Relaxed structures: Pnnm FeAs2(010) on Cmcm Ta3N5(110)

4 cells of FeAs2(010) on 1 of Ta3N5(110), with [001] along [1-10]; the film is strained by −2.0% and −4.4% in the plane and +1.1% along its normal. The learned potential PET-MAD placed the film on the substrate, for up to three pairs of terminations. DFT then relaxed up to 6 Å on each side of the interface, with the rest of the substrate held and the rest of the film rigid, and the same atoms of each slab alone.

The interface (64 As, 32 Fe, 70 N and 42 Ta atoms), relaxed in r2SCAN+rVV10:
208
Lattice="5.4743 0 0 0 10.272 0 0 0 61.44" pbc="T T F"
N 0.017 5.902 6.505
N 0.022 9.509 6.507
N 0.725 2.568 6.808
Ta 0.86 7.705 7.041
Ta 1.366 0.642 7.226
Ta 1.364 4.5 7.225
N 2.422 6.398 7.348
N 2.427 9.009 7.343
N 3.302 1.212 7.708
N 3.303 3.927 7.703
Ta 4.069 5.758 7.984
Ta 4.071 9.65 7.986
Ta 4.644 2.568 8.261
N 5.16 7.705 8.532
N 0.367 0.751 8.794
N 0.366 4.384 8.793
N 3.914 5.898 10.099
N 3.913 9.512 10.098
N 4.569 2.568 10.354
Ta 4.955 7.702 10.558
Ta 0.092 0.607 10.786
Ta 0.092 4.526 10.786
N 0.919 6.36 11.139
N 0.922 9.046 11.14
N 1.83 1.224 11.406
N 1.83 3.912 11.406
Ta 2.659 5.753 11.72
Ta 2.659 9.655 11.72
Ta 3.265 2.568 11.949
N 3.649 7.704 12.094
N 4.333 0.757 12.353
N 4.333 4.379 12.353
N 2.53 5.893 13.742
N 2.53 9.515 13.742
N 3.214 2.568 14.001
Ta 3.597 7.704 14.146
Ta 4.203 0.617 14.375
Ta 4.203 4.519 14.375
N 5.033 6.36 14.689
N 5.033 9.048 14.689
N 0.459 1.224 15.03
N 0.459 3.912 15.03
Ta 1.289 5.753 15.343
Ta 1.289 9.655 15.343
Ta 1.895 2.568 15.573
N 2.278 7.704 15.718
N 2.962 0.757 15.976
N 2.962 4.379 15.976
N 1.159 5.893 17.365
N 1.159 9.515 17.365
N 1.843 2.568 17.624
Ta 2.226 7.704 17.769
Ta 2.832 0.617 17.998
Ta 2.832 4.519 17.998
N 3.662 6.36 18.312
N 3.662 9.048 18.312
N 4.563 1.224 18.653
N 4.563 3.912 18.653
Ta 5.392 5.753 18.967
Ta 5.392 9.655 18.967
Ta 0.524 2.568 19.196
N 0.907 7.704 19.341
N 1.591 0.757 19.6
N 1.591 4.379 19.6
N 5.263 5.893 20.989
N 5.263 9.515 20.989
N 0.472 2.568 21.247
Ta 0.856 7.704 21.393
Ta 1.462 0.617 21.622
Ta 1.462 4.519 21.622
N 2.291 6.36 21.936
N 2.291 9.048 21.936
N 3.192 1.224 22.276
N 3.192 3.912 22.276
Ta 4.021 5.753 22.59
Ta 4.021 9.655 22.59
Ta 4.627 2.568 22.819
N 5.011 7.704 22.965
N 0.221 0.757 23.223
N 0.221 4.379 23.223
N 3.892 5.893 24.612
N 3.892 9.515 24.612
N 4.576 2.568 24.871
Ta 4.959 7.704 25.016
Ta 0.091 0.617 25.245
Ta 0.091 4.519 25.245
N 0.917 9.05 25.543
N 0.917 6.357 25.561
N 1.819 1.232 25.897
N 1.827 3.906 25.886
Ta 2.652 5.741 26.186
Ta 2.646 9.673 26.177
Ta 3.275 2.578 26.453
N 3.632 7.696 26.589
N 4.314 0.777 26.843
N 4.331 4.363 26.871
N 2.5 5.85 28.202
N 2.489 9.526 28.175
N 3.182 2.583 28.576
Ta 3.545 7.694 28.619
Ta 4.255 0.623 28.861
Ta 4.211 4.486 28.912
N 4.97 6.348 29.204
N 4.985 9.038 29.168
N 0.489 1.242 29.46
N 0.48 3.889 29.478
Ta 1.3 5.83 29.74
Ta 1.33 9.524 29.728
Ta 1.865 2.567 30.096
N 2.095 7.708 30.134
N 2.942 0.597 30.431
N 2.929 4.511 30.61
As 0.539 0.251 32.235
As 3.234 0.456 32.247
As 3.247 5.387 32.29
As 0.447 5.483 32.257
Fe 4.674 1.93 33.14
Fe 1.817 1.983 33.059
Fe 1.876 7.04 33.113
Fe 4.594 7.086 33.145
As 3.223 8.74 33.829
As 0.509 3.642 33.87
As 3.238 3.563 33.892
As 0.502 8.745 33.928
As 1.845 1.087 35.224
As 4.617 1.072 35.24
As 1.869 6.205 35.234
As 4.594 6.212 35.245
Fe 3.234 4.532 36.034
Fe 0.496 4.551 36.042
Fe 3.226 9.695 36.007
Fe 0.498 9.664 36.063
As 1.857 2.879 36.894
As 4.607 2.886 36.892
As 1.871 8.021 36.887
As 4.591 8.027 36.892
As 0.494 0.302 38.21
As 3.232 0.302 38.21
As 0.494 5.438 38.21
As 3.232 5.438 38.21
Fe 1.861 1.97 39.048
Fe 4.598 1.97 39.048
Fe 1.861 7.107 39.048
Fe 4.598 7.107 39.048
As 0.494 3.642 39.884
As 3.231 3.642 39.884
As 0.494 8.778 39.884
As 3.231 8.778 39.884
As 1.862 1.074 41.217
As 4.599 1.074 41.217
As 1.862 6.21 41.217
As 4.599 6.21 41.217
Fe 0.495 4.541 42.054
Fe 3.232 4.541 42.054
Fe 0.495 9.677 42.054
Fe 3.232 9.677 42.054
As 1.862 2.871 42.892
As 4.599 2.871 42.892
As 1.862 8.007 42.892
As 4.599 8.007 42.892
As 0.494 0.302 44.225
As 3.232 0.302 44.225
As 0.494 5.438 44.225
As 3.232 5.438 44.225
Fe 1.861 1.97 45.062
Fe 4.598 1.97 45.062
Fe 1.861 7.107 45.062
Fe 4.598 7.107 45.062
As 0.494 3.642 45.898
As 3.231 3.642 45.898
As 0.494 8.778 45.898
As 3.231 8.778 45.898
As 1.862 1.074 47.232
As 4.599 1.074 47.232
As 1.862 6.21 47.232
As 4.599 6.21 47.232
Fe 0.495 4.541 48.069
Fe 3.232 4.541 48.069
Fe 0.495 9.677 48.069
Fe 3.232 9.677 48.069
As 1.862 2.871 48.907
As 4.599 2.871 48.907
As 1.862 8.007 48.907
As 4.599 8.007 48.907
As 0.495 0.314 50.217
As 3.232 0.314 50.217
As 0.495 5.45 50.217
As 3.232 5.45 50.217
Fe 1.862 1.965 51.056
Fe 4.599 1.965 51.056
Fe 1.862 7.101 51.056
Fe 4.599 7.101 51.056
As 0.494 3.633 51.863
As 3.231 3.633 51.863
As 0.494 8.769 51.863
As 3.231 8.769 51.863
As 1.863 1.05 53.244
As 4.6 1.05 53.244
As 1.863 6.186 53.244
As 4.6 6.186 53.244
Fe 0.495 4.463 53.945
Fe 3.232 4.463 53.945
Fe 0.495 9.599 53.945
Fe 3.232 9.599 53.945
As 1.859 2.861 54.991
As 4.596 2.861 54.991
As 1.859 7.997 54.991
As 4.596 7.997 54.991

The strained slab of Pnnm FeAs2(010) alone (64 As and 32 Fe atoms), relaxed in r2SCAN+rVV10:
96
Lattice="5.4743 0 0 0 10.272 0 0 0 36" pbc="T T F"
As 0.481 0.314 6.527
As 3.218 0.314 6.527
As 0.481 5.45 6.527
As 3.218 5.45 6.527
Fe 1.85 1.919 7.595
Fe 4.587 1.919 7.595
Fe 1.85 7.055 7.595
Fe 4.587 7.055 7.595
As 0.481 3.653 8.283
As 3.218 3.653 8.283
As 0.481 8.789 8.283
As 3.218 8.789 8.283
As 1.85 1.07 9.667
As 4.587 1.07 9.667
As 1.85 6.206 9.667
As 4.587 6.206 9.667
Fe 0.481 4.546 10.485
Fe 3.218 4.546 10.485
Fe 0.481 9.682 10.485
Fe 3.218 9.682 10.485
As 1.85 2.886 11.322
As 4.587 2.886 11.322
As 1.85 8.022 11.322
As 4.587 8.022 11.322
As 0.482 0.308 12.652
As 3.219 0.308 12.652
As 0.482 5.444 12.652
As 3.219 5.444 12.652
Fe 1.849 1.976 13.49
Fe 4.586 1.976 13.49
Fe 1.849 7.112 13.49
Fe 4.586 7.112 13.49
As 0.482 3.647 14.326
As 3.219 3.647 14.326
As 0.482 8.784 14.326
As 3.219 8.784 14.326
As 1.85 1.08 15.659
As 4.587 1.08 15.659
As 1.85 6.216 15.659
As 4.587 6.216 15.659
Fe 0.483 4.547 16.496
Fe 3.22 4.547 16.496
Fe 0.483 9.683 16.496
Fe 3.22 9.683 16.496
As 1.849 2.877 17.334
As 4.587 2.877 17.334
As 1.849 8.013 17.334
As 4.587 8.013 17.334
As 0.482 0.308 18.667
As 3.219 0.308 18.667
As 0.482 5.444 18.667
As 3.219 5.444 18.667
Fe 1.849 1.976 19.504
Fe 4.586 1.976 19.504
Fe 1.849 7.112 19.504
Fe 4.586 7.112 19.504
As 0.482 3.647 20.34
As 3.219 3.647 20.34
As 0.482 8.784 20.34
As 3.219 8.784 20.34
As 1.85 1.08 21.674
As 4.587 1.08 21.674
As 1.85 6.216 21.674
As 4.587 6.216 21.674
Fe 0.483 4.547 22.511
Fe 3.22 4.547 22.511
Fe 0.483 9.683 22.511
Fe 3.22 9.683 22.511
As 1.849 2.877 23.348
As 4.587 2.877 23.348
As 1.849 8.013 23.348
As 4.587 8.013 23.348
As 0.483 0.32 24.659
As 3.22 0.32 24.659
As 0.483 5.456 24.659
As 3.22 5.456 24.659
Fe 1.85 1.97 25.498
Fe 4.587 1.97 25.498
Fe 1.85 7.106 25.498
Fe 4.587 7.106 25.498
As 0.482 3.639 26.305
As 3.219 3.639 26.305
As 0.482 8.775 26.305
As 3.219 8.775 26.305
As 1.851 1.056 27.686
As 4.588 1.056 27.686
As 1.851 6.192 27.686
As 4.588 6.192 27.686
Fe 0.482 4.469 28.387
Fe 3.22 4.469 28.387
Fe 0.482 9.605 28.387
Fe 3.22 9.605 28.387
As 1.847 2.867 29.433
As 4.584 2.867 29.433
As 1.847 8.003 29.433
As 4.584 8.003 29.433
